Relaxed structures from a DFT study of these cases:
- MoO2Cl2 adsorbed on a full inhibitor layer of 3-hexyne (bound by hexyne + H* → C6H11*; 2.7 per nm²) on amorphous MoO3 with 4.1 OH per nm² (a model of molybdenum's native oxide)
- the reaction O-H* + MoO2Cl2 → O-MoO2Cl* + HCl at a full inhibitor layer of 3-hexyne (bound by hexyne + H* → C6H11*; 2.7 per nm²) on amorphous MoO3 with 4.1 OH per nm² (a model of molybdenum's native oxide)
- the reaction O-[C6H11]* + MoO2Cl2 → O-MoOCl2(O[C6H11])* at a full inhibitor layer of 3-hexyne (bound by hexyne + H* → C6H11*; 2.7 per nm²) on amorphous MoO3 with 4.1 OH per nm² (a model of molybdenum's native oxide)
- MoO2Cl2 adsorbed on a full inhibitor layer of 3-hexyne (bound by hexyne + H* → C6H11*; 2.7 per nm²), less one molecule per cell, on amorphous MoO3 with 4.1 OH per nm² (a model of molybdenum's native oxide)
- the reaction O-H* + MoO2Cl2 → O-MoO2Cl* + HCl at a full inhibitor layer of 3-hexyne (bound by hexyne + H* → C6H11*; 2.7 per nm²), less one molecule per cell, on amorphous MoO3 with 4.1 OH per nm² (a model of molybdenum's native oxide)
- the reaction O-[C6H11]* + MoO2Cl2 → O-MoO2Cl* + [C6H11]Cl at a full inhibitor layer of 3-hexyne (bound by hexyne + H* → C6H11*; 2.7 per nm²), less one molecule per cell, on amorphous MoO3 with 4.1 OH per nm² (a model of molybdenum's native oxide)

They can include metastable forms and reference structures, such as a clean host or a free molecule. Learned potentials proposed many of the starting structures, and made any amorphous part.

A slab (C24H46Mo24O75), relaxed in r2SCAN+rVV10 with the first 43 atoms held:
169
Lattice="13 0 0 -6.5 11.2583 0 0 0 30" pbc="T T F"
O -2.151 4.494 6
O -0.95 9.185 7.229
O 8.567 1.091 7.396
Mo -2.117 4.834 7.626
O -1.539 6.527 7.747
O 6.435 5.624 7.984
O 9.152 5.327 8.115
O -0.499 4.087 8.322
O 10.257 3.019 8.43
O 5.813 8.746 8.506
O 2.169 2.164 8.592
O 3.189 4.625 8.637
Mo -1.074 8.255 8.609
O 0.763 7.199 8.722
Mo 8.963 1.84 8.828
O 2.924 8.847 8.979
O 7.749 3.328 9.081
Mo 7.602 5.463 9.164
O -2.623 8.65 9.317
O 4.824 2.537 9.488
Mo 2.947 3.269 9.6
O 0.022 9.267 9.84
O 9.829 0.616 9.915
O -0.38 1.605 9.937
O 7.693 7.056 9.885
Mo 1.635 8.255 9.87
Mo -0.291 3.282 9.985
O -5.095 9.765 10.029
O 7.378 1.193 10.089
Mo 6.277 8.704 10.109
O -2.503 11.09 10.23
Mo 6.331 2.698 10.397
O 1.331 3.843 10.587
O 6.424 4.612 10.554
O -1.199 6.78 10.633
O 5.244 7.024 10.683
O 5.21 9.742 10.908
Mo -3.538 9.984 10.949
O 9.081 5.018 10.977
O -1.529 3.874 11.064
O 2.178 7.141 11.236
O 3.85 4.557 11.278
O 2.118 9.838 11.312
O 3.033 2.049 11.464
Mo 9.018 0.258 11.625
O 9.064 2.453 11.732
Mo 4.895 5.768 11.885
O -2.709 8.595 11.983
O 5.969 2.439 12.055
Mo 9.648 4.051 12.313
Mo -1.506 7.238 12.251
O 7.202 8.257 12.352
O -4.085 10.882 12.363
O 10.318 0.206 12.668
O 7.523 0.511 12.846
O 0.158 7.761 12.768
O -2.151 5.772 12.949
O 0.82 1.951 13.021
O 6.11 5.088 13.048
Mo 2.712 1.674 13.134
O 3.92 6.69 13.079
Mo 1.958 7.116 13.201
O 11.1 3.16 13.522
O 4.554 0.744 13.618
O 8.571 4.418 13.629
O 3.249 3.064 13.911
O 1.493 5.639 13.857
Mo 6.273 1.176 13.984
Mo 7.098 8.4 14.076
Mo -0.512 2.331 14.283
O -1.86 8.021 14.434
O 2.222 8.264 14.448
O 5.788 9.513 14.504
O 6.538 2.857 14.649
O 6.823 6.793 14.787
O -4.38 8.952 14.811
O 2.157 0.707 14.946
Mo 6.578 4.776 14.911
H 2.864 9.661 14.974
H -2.245 10.703 14.997
O 11.942 0.88 15.105
O 6.574 0.222 15.337
O 3.312 10.471 15.339
O 0.226 3.32 15.429
O 5.091 4.897 15.652
Mo -2.632 8.235 15.948
O -2.482 10.327 15.867
H 2.51 6.022 15.959
O -3.477 6.702 16.212
Mo 4.934 10.349 16.21
O 7.714 4.824 16.29
O -2.047 4.387 16.432
H 0.026 5.885 16.381
Mo -4.354 11.031 16.464
O -6.084 10.615 16.679
C 0.685 6.639 16.809
C 2.127 6.281 16.949
O 4.818 8.807 16.871
O -1.186 8.033 17.035
H 5.841 2.39 17.167
Mo 9.525 4.863 17.197
C 0.162 7.812 17.192
H 2.713 7.134 17.297
H 7.296 7.445 17.342
H 1.817 9.126 17.361
O -3.862 9.221 17.396
H 1.759 4.219 17.515
H 7.905 0.973 17.573
O 11.026 0.145 17.654
H 5.419 0.759 17.689
O 2.502 0.863 17.693
H 0.268 9.857 17.722
O 8.904 3.174 17.819
H 3.407 4.773 17.814
H -1.087 2.475 17.852
C 2.357 5.067 17.851
C 0.863 8.953 17.868
C 5.902 1.687 18
H 6.057 5.392 18.333
C 7.36 1.439 18.398
H 4.958 6.768 18.388
C 7.529 7.773 18.351
C -4.539 8.714 18.503
O -3.106 5.613 18.681
C 11.092 0.824 18.816
H 5.332 2.109 18.83
C 11.581 2.075 18.808
C 8.061 2.713 18.772
H 2.093 5.286 18.888
H -0.376 4.616 18.966
C 5.676 6.192 18.974
H 7.389 0.743 19.242
H -2 9.656 19.219
H 4.685 9.341 19.345
C 1.094 8.685 19.356
C 6.808 7.082 19.473
H 1.762 7.833 19.494
H 0.738 3.529 19.797
H 5.145 5.725 19.806
C -4.069 9.323 19.782
H 1.544 9.551 19.844
H -4.305 10.394 19.772
H 2.988 11.125 19.785
C 7.883 3.397 19.917
C -0.238 4.013 19.865
H 0.155 8.461 19.863
C 10.548 0.062 19.98
C -1.347 2.978 19.991
H 8.399 4.348 20.024
H 7.527 6.478 20.042
H -2.298 8.082 19.965
C -2.565 9.141 19.997
H 10.688 3.497 20.088
H 6.412 7.817 20.18
C 4.778 9.998 20.21
H 5.843 10.171 20.384
H -4.629 8.876 20.605
H -0.231 4.687 20.724
H 10.59 0.692 20.869
H 6.685 1.933 20.917
H -1.228 2.4 20.912
H -2.262 9.55 20.962
C 7.061 2.947 21.076
H 4.368 9.476 21.077
H 6.175 3.591 21.162
H 8.717 2.358 22.352
C 7.845 3.015 22.388
H 8.203 4.03 22.574
H 7.225 2.716 23.235

A slab (C24H46Mo24O75), relaxed in r2SCAN+rVV10 with the first 43 atoms held:
169
Lattice="13 0 0 -6.5 11.2583 0 0 0 30" pbc="T T F"
O -2.151 4.494 6
O -0.95 9.185 7.229
O 8.567 1.091 7.396
Mo -2.117 4.834 7.626
O -1.539 6.527 7.747
O 6.435 5.624 7.984
O 9.152 5.327 8.115
O -0.499 4.087 8.322
O 10.257 3.019 8.43
O 5.813 8.746 8.506
O 2.169 2.164 8.592
O 3.189 4.625 8.637
Mo -1.074 8.255 8.609
O 0.763 7.199 8.722
Mo 8.963 1.84 8.828
O 2.924 8.847 8.979
O 7.749 3.328 9.081
Mo 7.602 5.463 9.164
O -2.623 8.65 9.317
O 4.824 2.537 9.488
Mo 2.947 3.269 9.6
O 0.022 9.267 9.84
O 9.829 0.616 9.915
O -0.38 1.605 9.937
O 7.693 7.056 9.885
Mo 1.635 8.255 9.87
Mo -0.291 3.282 9.985
O -5.095 9.765 10.029
O 7.378 1.193 10.089
Mo 6.277 8.704 10.109
O -2.503 11.09 10.23
Mo 6.331 2.698 10.397
O 1.331 3.843 10.587
O 6.424 4.612 10.554
O -1.199 6.78 10.633
O 5.244 7.024 10.683
O 5.21 9.742 10.908
Mo -3.538 9.984 10.949
O 9.081 5.018 10.977
O -1.529 3.874 11.064
O 2.178 7.141 11.236
O 3.85 4.557 11.278
O 2.118 9.838 11.312
O 3.025 2.056 11.496
Mo 9.023 0.257 11.624
O 9.056 2.451 11.729
Mo 4.896 5.768 11.887
O -2.706 8.595 11.978
O 5.971 2.433 12.055
Mo -1.502 7.237 12.25
Mo 9.643 4.049 12.311
O 7.222 8.265 12.349
O -4.087 10.885 12.366
O 10.322 0.202 12.667
O 0.166 7.757 12.755
O 7.53 0.503 12.855
O -2.146 5.768 12.95
O 6.117 5.106 13.039
O 0.85 2.011 13.123
O 3.914 6.688 13.085
Mo 2.728 1.668 13.165
Mo 1.96 7.097 13.204
O 11.093 3.139 13.499
O 4.572 0.713 13.61
O 8.564 4.42 13.623
O 1.475 5.612 13.829
Mo 6.277 1.178 13.981
O 3.314 3.034 13.953
Mo 7.131 8.394 14.075
Mo -0.534 2.366 14.333
O -1.824 8.018 14.396
O 2.205 8.228 14.473
O 5.802 9.475 14.524
O 6.537 2.864 14.641
O 6.864 6.788 14.775
O -4.34 8.93 14.816
Mo 6.594 4.772 14.918
O 2.211 0.668 14.998
H 2.876 9.624 14.971
H -2.191 10.643 15.029
O 11.986 0.856 15.082
O 3.331 10.44 15.32
O 6.577 0.252 15.356
O 0.087 3.384 15.528
O 5.088 4.926 15.623
Mo -2.565 8.174 15.928
O -2.43 10.259 15.893
H 2.402 5.619 15.977
O -3.374 6.6 16.148
Mo 4.944 10.352 16.202
O 10.277 3.64 16.283
O 7.691 4.836 16.304
Mo -4.317 10.941 16.481
H -0.032 5.719 16.589
H 0.905 9.695 16.725
O -6.049 10.547 16.69
C 0.7 6.474 16.864
H 5.313 1.864 16.999
H 7.772 2.319 16.983
C 2.114 6.009 16.957
O -1.098 7.96 16.974
O 4.815 8.855 16.953
C 0.257 7.716 17.099
Mo 9.591 4.846 17.244
H 2.798 6.829 17.182
H 7.314 7.33 17.291
O -3.81 9.083 17.392
H 2.073 8.674 17.55
C 1.014 8.935 17.506
O 11.064 0.248 17.58
O 2.551 0.724 17.748
H 5.599 3.482 17.658
H 1.607 4.049 17.742
C 5.77 2.417 17.821
C 7.266 2.111 17.928
H 3.305 4.488 17.928
C 2.285 4.874 17.97
H 7.41 1.045 18.118
H -1.37 2.605 18.056
H 5.367 6.017 18.117
O -2.149 5.507 18.176
C 7.606 7.577 18.309
C -4.447 8.504 18.488
O 8.695 3.963 18.641
H 5.244 2.136 18.734
C 11.111 0.752 18.83
C 0.548 9.509 18.844
H -0.479 9.876 18.778
C 11.418 2.054 18.969
C 7.916 2.915 19.019
H 2.084 5.214 18.988
H 4.856 7.419 19.042
C 5.456 6.51 19.088
H 1.183 10.346 19.139
C 6.917 6.821 19.406
H 6.057 9.749 19.386
H -0.133 4.328 19.536
H -1.956 8.03 19.535
H 3.594 10.3 19.539
H 7.441 5.871 19.57
H 0.59 8.756 19.634
H -3.56 10.021 19.66
H 5.03 5.846 19.843
C -3.895 8.988 19.792
C 4.354 10.998 19.902
H 6.566 0.954 20.203
C -1.484 2.8 20.25
C 7.762 2.719 20.338
H 0.689 2.944 20.264
H 10.678 3.507 20.294
C -0.182 3.597 20.343
C -2.74 8.112 20.288
C 5.629 10.233 20.266
H 6.995 7.366 20.351
H -3.089 7.1 20.5
H -4.694 9.004 20.538
H 6.38 10.914 20.672
H 10.438 0.237 20.78
C 6.941 1.641 20.963
H 8.26 3.416 21.007
H 5.42 9.462 21.01
H 11.41 2.129 21.105
H 5.09 2.766 21.129
H -2.303 8.527 21.198
H -0.127 4.135 21.291
H 7.575 1.046 21.633
C 5.77 2.205 21.773
H 5.205 1.405 22.255
H 6.125 2.884 22.551

A slab (C24ClH45Mo25O77), relaxed in r2SCAN+rVV10 with the first 43 atoms held:
172
Lattice="13 0 0 -6.5 11.2583 0 0 0 30" pbc="T T F"
O -2.151 4.494 6
O -0.95 9.185 7.229
O 8.567 1.091 7.396
Mo -2.117 4.834 7.626
O -1.539 6.527 7.747
O 6.435 5.624 7.984
O 9.152 5.327 8.115
O -0.499 4.087 8.322
O 10.257 3.019 8.43
O 5.813 8.746 8.506
O 2.169 2.164 8.592
O 3.189 4.625 8.637
Mo -1.074 8.255 8.609
O 0.763 7.199 8.722
Mo 8.963 1.84 8.828
O 2.924 8.847 8.979
O 7.749 3.328 9.081
Mo 7.602 5.463 9.164
O -2.623 8.65 9.317
O 4.824 2.537 9.488
Mo 2.947 3.269 9.6
O 0.022 9.267 9.84
O 9.829 0.616 9.915
O -0.38 1.605 9.937
O 7.693 7.056 9.885
Mo 1.635 8.255 9.87
Mo -0.291 3.282 9.985
O -5.095 9.765 10.029
O 7.378 1.193 10.089
Mo 6.277 8.704 10.109
O -2.503 11.09 10.23
Mo 6.331 2.698 10.397
O 1.331 3.843 10.587
O 6.424 4.612 10.554
O -1.199 6.78 10.633
O 5.244 7.024 10.683
O 5.21 9.742 10.908
Mo -3.538 9.984 10.949
O 9.081 5.018 10.977
O -1.529 3.874 11.064
O 2.178 7.141 11.236
O 3.85 4.557 11.278
O 2.118 9.838 11.312
O 3.034 2.071 11.472
Mo 9.01 0.259 11.629
O 9.063 2.45 11.721
Mo 4.89 5.772 11.889
O -2.724 8.581 11.976
O 5.974 2.446 12.053
Mo 9.658 4.044 12.303
Mo -1.51 7.232 12.255
O 7.228 8.3 12.39
O -4.088 10.869 12.375
O 10.302 0.206 12.685
O 7.511 0.498 12.849
O 0.148 7.793 12.755
O -2.128 5.744 12.938
O 0.809 1.813 13.033
O 6.127 5.108 13.029
Mo 2.719 1.639 13.118
O 3.907 6.684 13.085
Mo 1.943 7.126 13.193
O 11.114 3.089 13.491
O 4.525 0.787 13.562
O 8.583 4.402 13.627
O 1.442 5.635 13.787
Mo 6.239 1.145 13.982
O 3.132 3.026 13.976
Mo 7.096 8.416 14.113
Mo -0.511 2.268 14.277
O -1.874 7.967 14.437
O 2.211 8.244 14.47
O 5.739 9.47 14.537
O 6.535 2.828 14.637
O 6.878 6.79 14.776
Mo 6.606 4.747 14.887
O -4.43 9.071 14.91
O 2.179 0.636 15.06
H 2.852 9.664 15.071
O 11.977 0.835 15.166
O 6.507 0.191 15.338
O 0.275 3.287 15.363
O 3.3 10.469 15.446
O 5.109 4.889 15.606
H 2.383 5.584 15.772
Mo -2.529 8.208 16.004
O -2.521 10.142 16.051
O -2.074 4.3 16.185
O -3.485 6.699 16.213
O 7.722 4.801 16.27
Mo 4.95 10.32 16.258
H -0.041 5.677 16.418
Mo -4.256 10.79 16.405
C 0.704 6.4 16.743
O -5.986 10.476 16.685
C 2.118 5.93 16.773
O 4.805 8.787 16.93
H 6.01 2.346 17.021
H 2.805 6.741 17.02
O -1.065 7.909 17.031
H 0.842 9.661 16.976
Mo 9.608 4.86 17.077
C 0.289 7.624 17.091
H 7.083 7.297 17.17
H 2.136 8.568 17.446
H 1.614 3.953 17.496
O -3.921 8.981 17.546
H 3.332 4.353 17.599
C 1.077 8.786 17.593
O 11.163 0.14 17.717
H 5.486 0.816 17.721
H 7.98 0.935 17.73
O 8.959 3.17 17.728
C 2.325 4.752 17.72
O 2.657 0.663 17.856
C 5.99 1.761 17.941
H -1.058 2.514 17.888
H 4.84 6.33 17.94
H 5.985 5.012 18.178
C 7.311 7.51 18.208
C 7.407 1.512 18.461
C -4.702 8.364 18.495
O -2.828 5.491 18.553
H 5.413 2.332 18.673
C 8.125 2.804 18.724
C 5.477 5.84 18.676
H 2.195 5.044 18.762
C 11.217 0.825 18.874
C 11.644 2.104 18.851
H -0.364 4.667 19.02
C 0.797 9.09 19.065
H -0.239 9.4 19.213
C 6.476 6.827 19.258
H 4.512 9.292 19.323
H 7.353 0.924 19.381
H 1.44 9.899 19.415
H 4.836 5.418 19.452
Mo 2.826 1.174 19.645
H -2.19 8.303 19.645
H 0.982 8.212 19.686
O 3.135 2.82 19.769
C 7.948 3.581 19.809
H 8.479 4.529 19.841
H 5.933 7.578 19.842
C -0.272 4.098 19.946
C -4.305 8.736 19.891
H -4.215 9.827 19.941
C -1.34 3.015 20.026
H 0.729 3.667 19.987
H 7.126 6.315 19.978
H 3.133 11.25 19.998
C 10.726 0.059 20.062
H 10.673 3.497 20.08
H 5.919 9.973 20.142
C 4.828 9.92 20.157
C -2.997 8.092 20.348
O 1.357 0.912 20.428
H -3.103 7.01 20.401
H 7.888 8.477 20.578
Cl 4.491 0.128 20.773
H -0.374 4.797 20.777
H 6.648 2.269 20.89
H 10.946 0.634 20.961
H -1.232 2.447 20.954
C 7.096 3.259 20.988
H 6.259 3.968 21.028
H 4.52 9.433 21.083
H -2.705 8.47 21.329
H 8.689 2.616 22.315
C 7.883 3.351 22.297
H 8.335 4.339 22.408
H 7.238 3.175 23.159

A slab (C24H46Mo24O75), relaxed in r2SCAN+rVV10 with the first 43 atoms held:
169
Lattice="13 0 0 -6.5 11.2583 0 0 0 30" pbc="T T F"
O -2.151 4.494 6
O -0.95 9.185 7.229
O 8.567 1.091 7.396
Mo -2.117 4.834 7.626
O -1.539 6.527 7.747
O 6.435 5.624 7.984
O 9.152 5.327 8.115
O -0.499 4.087 8.322
O 10.257 3.019 8.43
O 5.813 8.746 8.506
O 2.169 2.164 8.592
O 3.189 4.625 8.637
Mo -1.074 8.255 8.609
O 0.763 7.199 8.722
Mo 8.963 1.84 8.828
O 2.924 8.847 8.979
O 7.749 3.328 9.081
Mo 7.602 5.463 9.164
O -2.623 8.65 9.317
O 4.824 2.537 9.488
Mo 2.947 3.269 9.6
O 0.022 9.267 9.84
O 9.829 0.616 9.915
O -0.38 1.605 9.937
O 7.693 7.056 9.885
Mo 1.635 8.255 9.87
Mo -0.291 3.282 9.985
O -5.095 9.765 10.029
O 7.378 1.193 10.089
Mo 6.277 8.704 10.109
O -2.503 11.09 10.23
Mo 6.331 2.698 10.397
O 1.331 3.843 10.587
O 6.424 4.612 10.554
O -1.199 6.78 10.633
O 5.244 7.024 10.683
O 5.21 9.742 10.908
Mo -3.538 9.984 10.949
O 9.081 5.018 10.977
O -1.529 3.874 11.064
O 2.178 7.141 11.236
O 3.85 4.557 11.278
O 2.118 9.838 11.312
O 3.004 2.059 11.46
Mo 9.023 0.257 11.623
O 9.062 2.451 11.719
Mo 4.896 5.766 11.89
O -2.687 8.61 12.001
O 5.984 2.455 12.059
Mo 9.641 4.048 12.31
Mo -1.507 7.233 12.253
O 7.267 8.255 12.352
O -4.109 10.879 12.352
O 10.324 0.205 12.664
O 0.153 7.749 12.774
O 7.53 0.511 12.854
O -2.164 5.764 12.943
Mo 2.689 1.671 13.126
O 0.793 1.909 13.05
O 6.098 5.086 13.055
O 3.918 6.693 13.084
Mo 1.965 7.11 13.209
O 4.545 0.796 13.485
O 11.065 3.144 13.52
O 8.546 4.405 13.618
Mo 6.231 1.175 13.931
O 3.194 3.062 13.924
O 1.493 5.641 13.874
Mo 7.177 8.378 14.078
Mo -0.544 2.327 14.29
O 2.21 8.27 14.45
O -1.843 7.948 14.508
O 5.842 9.467 14.501
O 6.531 2.828 14.646
O 6.942 6.757 14.776
O -4.313 8.947 14.826
Mo 6.648 4.753 14.916
O 2.257 0.646 14.953
H 2.886 9.659 14.976
O 11.944 0.883 15.134
O 6.409 0.161 15.285
O 3.361 10.462 15.319
O 0.19 3.341 15.419
H -1.727 10.661 15.542
O 5.159 4.93 15.65
Mo -2.592 8.136 16.034
O -2.397 10.213 16.089
Mo 4.975 10.281 16.197
O 7.762 4.741 16.306
H 2.084 4.963 16.321
O -3.422 6.595 16.29
H 2.667 6.614 16.381
Mo -4.3 10.951 16.452
O -2.201 4.127 16.642
O -6.047 10.564 16.636
H -0.173 5.621 16.665
H 0.852 9.607 16.749
H 7.515 1.944 16.84
O 4.782 8.737 16.833
C 2.024 5.891 16.891
C 0.599 6.358 16.873
H 5.025 1.737 16.951
C 0.221 7.62 17.115
O -1.127 7.924 17.097
H 7.185 7.39 17.235
H 2.119 8.503 17.26
H -0.445 2.117 17.356
Mo 9.492 4.842 17.441
C 1.083 8.793 17.444
O -3.93 9.091 17.405
H 5.497 3.335 17.529
O 11.112 0.067 17.666
O 2.525 0.777 17.695
C 5.566 2.268 17.736
C 7.022 1.801 17.802
H 7.049 0.727 18.005
H 3.594 5.272 18.246
C 2.574 5.659 18.302
C 7.312 7.76 18.25
C -0.828 2.019 18.365
O 8.749 3.389 18.366
H 6.415 5.18 18.499
C -4.721 8.654 18.462
C 11.404 0.953 18.644
H 5.042 2.078 18.673
O -2.888 5.753 18.733
C 7.821 2.533 18.844
H -0.273 4.001 18.813
H 1.966 4.938 18.851
H 2.593 6.588 18.878
H 5.345 7.409 18.915
C 0.924 9.283 18.885
H -0.097 9.616 19.078
H 1.598 10.122 19.072
H -2.337 9.937 19.228
C 6.364 7.208 19.265
H 1.668 2.489 19.42
C -0.431 3.063 19.354
C 6.531 5.701 19.452
H 1.159 8.491 19.599
H 4.395 9.678 19.647
C -4.353 9.338 19.742
H -4.715 10.374 19.703
H 9.71 0.63 19.862
H 7.519 5.462 19.851
C 10.8 0.569 19.955
H -2.438 8.334 19.967
C -2.845 9.347 19.992
H 6.269 0.796 20.114
C 0.847 2.683 20.112
H -1.241 3.252 20.064
H 5.781 5.298 20.136
C 7.691 2.39 20.173
H 6.472 7.719 20.223
C 4.707 10.418 20.386
H 5.79 10.341 20.497
H -4.875 8.849 20.566
H 11.089 1.302 20.71
H 0.689 1.775 20.699
C 6.757 1.44 20.848
H 8.326 3.003 20.808
H 1.145 3.484 20.792
H -2.623 9.79 20.963
H 5.953 2.011 21.333
H 4.246 10.158 21.341
H 1.692 11.18 21.455
C 7.448 0.579 21.908
H 0.224 11.213 22.434
H 7.958 1.201 22.647

A slab (C24Cl2H46Mo25O77), relaxed in r2SCAN+rVV10 with the first 43 atoms held:
174
Lattice="13 0 0 -6.5 11.2583 0 0 0 30" pbc="T T F"
O -2.151 4.494 6
O -0.95 9.185 7.229
O 8.567 1.091 7.396
Mo -2.117 4.834 7.626
O -1.539 6.527 7.747
O 6.435 5.624 7.984
O 9.152 5.327 8.115
O -0.499 4.087 8.322
O 10.257 3.019 8.43
O 5.813 8.746 8.506
O 2.169 2.164 8.592
O 3.189 4.625 8.637
Mo -1.074 8.255 8.609
O 0.763 7.199 8.722
Mo 8.963 1.84 8.828
O 2.924 8.847 8.979
O 7.749 3.328 9.081
Mo 7.602 5.463 9.164
O -2.623 8.65 9.317
O 4.824 2.537 9.488
Mo 2.947 3.269 9.6
O 0.022 9.267 9.84
O 9.829 0.616 9.915
O -0.38 1.605 9.937
O 7.693 7.056 9.885
Mo 1.635 8.255 9.87
Mo -0.291 3.282 9.985
O -5.095 9.765 10.029
O 7.378 1.193 10.089
Mo 6.277 8.704 10.109
O -2.503 11.09 10.23
Mo 6.331 2.698 10.397
O 1.331 3.843 10.587
O 6.424 4.612 10.554
O -1.199 6.78 10.633
O 5.244 7.024 10.683
O 5.21 9.742 10.908
Mo -3.538 9.984 10.949
O 9.081 5.018 10.977
O -1.529 3.874 11.064
O 2.178 7.141 11.236
O 3.85 4.557 11.278
O 2.118 9.838 11.312
O 3.001 2.067 11.469
Mo 9.017 0.258 11.623
O 9.043 2.457 11.712
Mo 4.91 5.756 11.889
O 5.988 2.452 12.057
O -2.645 8.65 12.052
Mo -1.498 7.245 12.248
Mo 9.637 4.042 12.308
O 7.319 8.251 12.349
O -4.112 10.895 12.335
O 10.328 0.214 12.653
O 0.15 7.734 12.798
O 7.539 0.51 12.868
O -2.191 5.819 12.986
Mo 2.709 1.691 13.144
O 0.817 1.966 13.124
O 6.088 5.067 13.071
O 3.943 6.71 13.075
Mo 2.028 7.256 13.197
O 4.555 0.805 13.504
O 11.081 3.144 13.452
O 8.55 4.406 13.623
O 3.232 3.085 13.929
Mo 6.245 1.173 13.959
Mo 7.198 8.382 14.075
O 2.327 8.669 14.105
O 1.617 5.969 14.204
Mo -0.548 2.401 14.331
O 5.879 9.52 14.446
O 6.556 2.826 14.653
O 6.946 6.746 14.788
O -4.319 8.951 14.827
H 2.905 9.909 14.806
O 2.277 0.632 14.931
Mo 6.681 4.766 14.935
O -1.656 8.013 14.895
O 11.972 0.969 15.201
O 6.422 0.16 15.312
O 3.393 10.648 15.266
O 0.106 3.49 15.442
H -1.782 10.611 15.606
O 5.198 4.888 15.698
O 10.288 3.629 16.059
Mo 4.965 10.278 16.143
H 0.647 7.978 16.223
O -2.425 10.234 16.231
O 7.808 4.696 16.315
H 2.394 7.96 16.253
Mo -2.567 8.156 16.333
O -3.438 6.523 16.411
H 3.154 5.887 16.469
Mo -4.339 10.997 16.46
O 4.71 8.687 16.619
O -6.091 10.608 16.613
C 1.515 7.938 16.89
H 7.934 1.991 17.032
H 2.977 3.602 17.034
H 5.487 1.389 17.216
Mo 9.702 4.736 17.166
C 2.416 5.623 17.218
H 1.667 10.055 17.192
H 7.265 7.276 17.271
H 5.727 3.118 17.514
O -4.072 9.174 17.47
C 1.544 6.608 17.564
O -1.474 7.868 17.627
O 2.424 0.895 17.654
H -0.263 1.752 17.711
H 1.366 3.847 17.679
C 2.392 4.225 17.714
O 4.539 11.159 17.702
C 1.521 9.161 17.802
C 5.939 2.117 17.89
C 7.447 1.869 18.003
O -1.808 5.243 18.079
C 7.188 7.782 18.23
H 7.618 0.83 18.302
H 0.584 9.268 18.344
O 8.934 3.732 18.511
H 6.287 5.17 18.513
O 0.639 6.344 18.502
C -4.981 8.8 18.458
H 2.335 9.105 18.529
C -0.763 1.639 18.668
H 5.175 7.379 18.745
C 11.302 0.682 18.768
H 5.45 2.019 18.859
C 8.094 2.785 19.002
C 2.943 4.086 19.14
H 3.963 4.464 19.194
C 6.173 7.234 19.177
H -2.97 10.579 19.342
H 2.95 3.035 19.43
H 0.152 3.39 19.385
C 6.387 5.744 19.437
H -5.523 10.613 19.381
Mo -0.947 6.396 19.469
C -4.951 9.714 19.646
H 9.436 0.309 19.673
H 4.308 9.434 19.742
C -0.34 2.512 19.798
H 7.383 5.559 19.838
H 2.332 4.644 19.854
C 10.49 0.309 19.967
Cl -3.173 6.697 20.141
H 6.186 7.779 20.123
C -3.566 10.129 20.136
H 5.658 5.362 20.155
H 1.503 1.462 20.255
C 7.909 2.764 20.333
H -1.214 2.879 20.344
H 6.835 0.916 20.421
H 7.5 9.236 20.458
H -3.014 9.279 20.53
C 4.356 10.192 20.524
O -0.571 5.27 20.633
Cl -0.405 8.335 20.601
H 10.608 1.081 20.729
C 0.62 1.832 20.778
H 8.424 3.519 20.92
H 5.368 10.191 20.93
H -3.666 10.867 20.934
C 7.072 1.769 21.064
H 0.143 0.983 21.272
H 6.107 2.233 21.311
H 3.666 9.901 21.318
H 0.942 2.54 21.544
H 8.662 0.765 22.154
C 7.725 1.285 22.358
H 7.066 0.598 22.888
H 7.946 2.124 23.021
